Relaxed structures from a DFT study of the reaction C4H12NOSi* + H* → C4H13NOSi at a full inhibitor layer of bis(dimethylamino)dimethylsilane (bound by SiMe2(NMe2)2 + H* → SiC4H12N* + C2H7N; 1.8 per nm²) on amorphous Al2O3 with 7.2 OH per nm²

They can include metastable forms and reference structures, such as a clean host or a free molecule. Learned potentials proposed many of the starting structures, and made any amorphous part.

A slab (Al36C4H23NO60Si), relaxed in r2SCAN+rVV10 with the first 52 atoms held:
125
Lattice="10.3634 0 0 -0.0736 10.699 0 0 0 30" pbc="T T F"
H 0.559 4.656 6
H 9.607 0.713 6.199
H 5.632 10.403 6.731
O 0.467 5.129 6.829
O 9.748 10.666 6.761
H 9.216 6.821 7.071
O 5.081 10.394 7.52
H 5.85 3.325 7.611
H 1.074 0.032 7.696
O 8.667 6.339 7.703
O 9.895 2.857 7.856
O 7.309 9.059 7.923
O 7.394 1.112 8.008
O 5.21 2.731 8.013
O 2.407 3.369 8.13
Al 9.449 4.684 8.081
Al 1.776 5.05 8.104
O 2.843 6.349 8.106
Al 8.641 10.293 8.097
O 1.708 0.529 8.281
Al 1.059 2.227 8.485
Al 5.694 1.061 8.626
O 7.882 4.029 8.639
O 9.609 8.793 8.656
Al 8.473 2.212 8.85
Al 5.698 9.097 8.78
Al 8.071 7.672 8.858
O 3.776 9.044 9.201
Al 3.864 3.176 9.336
O 0.419 4.942 9.326
O 9.387 0.712 9.424
Al 3.141 7.388 9.432
O 4.031 1.361 9.509
O 6.329 7.542 9.528
Al 2.936 10.63 9.5
O 5.972 10.427 9.972
Al 6.879 4.149 10.114
O 0.801 2.328 10.245
O 5.134 4.168 10.174
Al 10.305 8.272 10.16
O 1.593 7.613 10.329
O 9.011 7.104 10.36
O 7.605 2.534 10.503
O 2.728 4.054 10.619
Al 0.226 0.58 10.739
O 4.096 6.629 10.674
Al 0.954 4.024 10.781
O 1.936 10.629 10.955
O 7.274 5.504 11.122
Al 5.875 6.843 11.183
O 9.971 9.604 11.252
Al 4.009 4.947 11.604
Al 8.882 5.933 11.703
Al 5.953 10.139 11.684
O 10.086 4.577 11.974
Al 1.965 7.241 12.044
Al 8.077 1.76 12.06
O 9.843 1.382 12.206
O 6.337 8.406 12.196
O 7.332 0.257 12.398
O 2.483 5.652 12.593
O 5.219 5.958 12.615
O 4.467 10.573 12.628
O 0.289 7.466 12.712
Al 2.58 10.419 12.663
O 4.505 3.544 12.796
O 2.761 8.545 12.898
Al 10.064 9.166 12.891
O 7.548 2.961 13.205
O 2.314 1.424 13.339
O 8.658 5.949 13.515
O 0.894 10.211 13.563
Al 0.429 1.224 13.713
Al 5.98 3.257 13.833
Al 9.772 4.431 13.838
Al 7.064 8.571 13.846
Al 3.486 2.585 13.861
O 8.832 8.652 14.011
O 0.353 2.95 14.339
Al 2.316 5.373 14.34
Al 5.166 6.165 14.309
Al 5.021 0.06 14.387
Al 9.992 7.102 14.503
O 4.994 1.843 14.577
O 0.609 5.591 14.595
H 1.28 3.266 14.69
Al 2.849 8.354 14.676
O 2.665 3.766 14.845
O 6.523 7.17 14.78
O 6.551 10.039 14.782
O 9.407 0.953 14.906
O 6.061 4.722 14.887
O 3.511 6.652 14.886
Al 7.66 5.64 15.074
O 3.692 9.779 15.106
O 8.679 4.147 15.287
O 1.113 8.112 15.295
Al 8.076 0.022 15.612
H 0.789 8.95 15.654
Al 9.149 2.522 15.843
O 8.876 6.754 15.948
H 8.572 7.593 16.35
O 7.623 1.58 16.461
O 8.485 9.467 16.729
H 4.563 4.545 17.019
H 4.557 0.759 17.073
O 10.14 2.576 17.253
H 0.425 3.274 17.343
H 4.087 2.926 17.512
H 6.805 5.348 17.492
H 8.901 9.728 17.552
H 5.634 10.273 17.686
C 5.313 0.583 17.839
C 4.697 3.781 17.794
Si 6.7 1.816 17.858
N 6.092 3.412 17.916
H 7.997 4.258 18.229
C 6.941 4.537 18.23
H 4.308 4.187 18.739
H 4.802 0.586 18.805
H 8.774 2.046 19.193
H 6.699 4.979 19.207
H 8.104 0.424 19.329
C 7.843 1.486 19.287
H 7.362 1.741 20.234
